Relaxed structures: In0.6875Ga0.3125As/In0.1875Al0.125Ga0.6875As on In0.5Al0.5As(001)

Each layer is strained to the substrate's lattice, and an alloy is one quasirandom cell.

Bulk In0.1875Al0.125Ga0.6875As, strained in its (001) plane (2 Al, 16 As, 11 Ga and 3 In atoms), relaxed in r2SCAN+rVV10:
32
Lattice="8.3099 0 0 0 8.3099 0 0 0 11.1979" pbc="T T T"
In 4.157 0.002 0.699
In 8.309 0.002 0.702
Ga 4.157 4.155 0.688
Ga 8.308 4.155 0.694
As 2.065 4.156 2.074
As 6.245 4.157 2.075
As 2.079 0.001 2.267
As 6.231 0.001 2.269
Ga 2.061 2.129 3.525
Ga 6.249 2.13 3.525
Ga 2.061 6.182 3.524
Ga 6.248 6.182 3.525
As 4.155 2.183 4.846
As 4.155 6.129 4.845
As 0 2.09 4.928
As 8.308 6.22 4.926
In 4.153 -0.001 6.304
Ga 0.001 4.156 6.292
Ga 4.154 4.157 6.288
Al 0.001 8.308 6.313
As 6.232 4.155 7.647
As 2.078 4.149 7.651
As 6.325 0 7.779
As 1.982 8.308 7.784
Al 2.064 2.121 9.073
Ga 6.247 2.128 9.074
Ga 2.064 6.177 9.07
Ga 6.247 6.181 9.072
As 0.002 2.184 10.436
As 4.155 2.172 10.413
As 0 6.129 10.441
As 4.155 6.141 10.417

A superlattice of the two layers (2 Al, 48 As, 23 Ga and 23 In atoms), relaxed in r2SCAN:
96
Lattice="8.3099 0 0 0 8.3099 0 0 0 34.893" pbc="T T T"
Ga 4.153 0.005 0.708
In 0.007 4.152 0.743
In 4.152 4.151 0.747
In 0.006 0.006 0.75
As 2.199 0.006 2.211
As 6.115 0.016 2.194
As 6.235 4.14 2.277
As 2.079 4.153 2.296
In 2.123 2.069 3.835
In 6.189 2.068 3.832
In 2.126 6.246 3.823
In 6.192 6.244 3.776
As 0 2.066 5.347
As 8.291 6.249 5.3
As 4.184 6.136 5.427
As 4.158 2.182 5.475
Ga 4.176 4.182 6.912
In 8.284 4.179 6.891
In 4.178 8.294 6.889
In 8.28 8.291 6.891
As 2.179 4.255 8.341
As 6.127 4.157 8.431
As 2.077 8.215 8.394
As 6.226 0.004 8.485
In 2.109 2.082 9.811
Ga 6.187 2.075 9.823
Ga 2.117 6.237 9.803
Ga 6.198 6.239 9.812
As 0.004 6.223 11.102
As 8.207 2.086 11.193
As 4.157 6.329 11.227
As 4.245 1.978 11.318
In 4.175 4.178 12.72
In 8.287 4.181 12.712
Ga 4.178 8.286 12.748
In 8.292 8.284 12.722
As 2.074 4.154 14.232
As 2.173 8.305 14.191
As 6.14 8.283 14.236
As 6.233 4.176 14.28
In 2.099 2.081 15.787
In 6.212 2.079 15.8
In 2.099 6.223 15.792
In 6.211 6.226 15.847
As 0.004 2.142 17.346
As 4.151 2.166 17.397
As 4.14 6.141 17.416
As 0.015 6.165 17.364
In 0.006 0.003 18.846
Ga 0.004 4.15 18.765
Ga 4.15 4.149 18.841
In 4.15 0.003 18.86
As 2.047 4.149 20.191
As 6.262 4.151 20.182
As 2.074 0.001 20.412
As 6.237 0 20.401
Ga 2.054 2.131 21.648
Ga 6.257 2.131 21.64
Ga 2.053 6.175 21.641
Ga 6.256 6.176 21.636
As 4.157 2.183 22.949
As 4.156 6.124 22.945
As 8.308 2.088 23.043
As 8.307 6.218 23.038
Ga 0.001 4.155 24.389
Ga 4.155 4.156 24.383
Al 0 8.305 24.414
In 4.154 8.307 24.401
As 2.077 4.148 25.733
As 6.234 4.154 25.729
As 1.979 8.306 25.877
As 6.328 8.308 25.872
Ga 2.06 6.169 27.149
Al 2.06 2.127 27.151
Ga 6.252 2.134 27.152
Ga 6.252 6.173 27.15
As 0.003 2.205 28.518
As 4.155 2.18 28.466
As 0 6.109 28.522
As 4.156 6.133 28.472
In -0.001 0.002 29.93
In 4.159 0.002 29.919
Ga 4.157 4.156 29.938
Ga 8.309 4.156 30.01
As 2.107 4.157 31.361
As 6.204 4.158 31.365
As 2.083 0 31.468
As 6.23 0 31.472
Ga 2.1 2.089 32.76
Ga 6.213 2.089 32.767
Ga 2.1 6.223 32.766
Ga 6.213 6.223 32.77
As 4.153 2.005 34.148
As 0.005 2.089 34.064
As 0.003 6.224 34.074
As 4.155 6.306 34.156
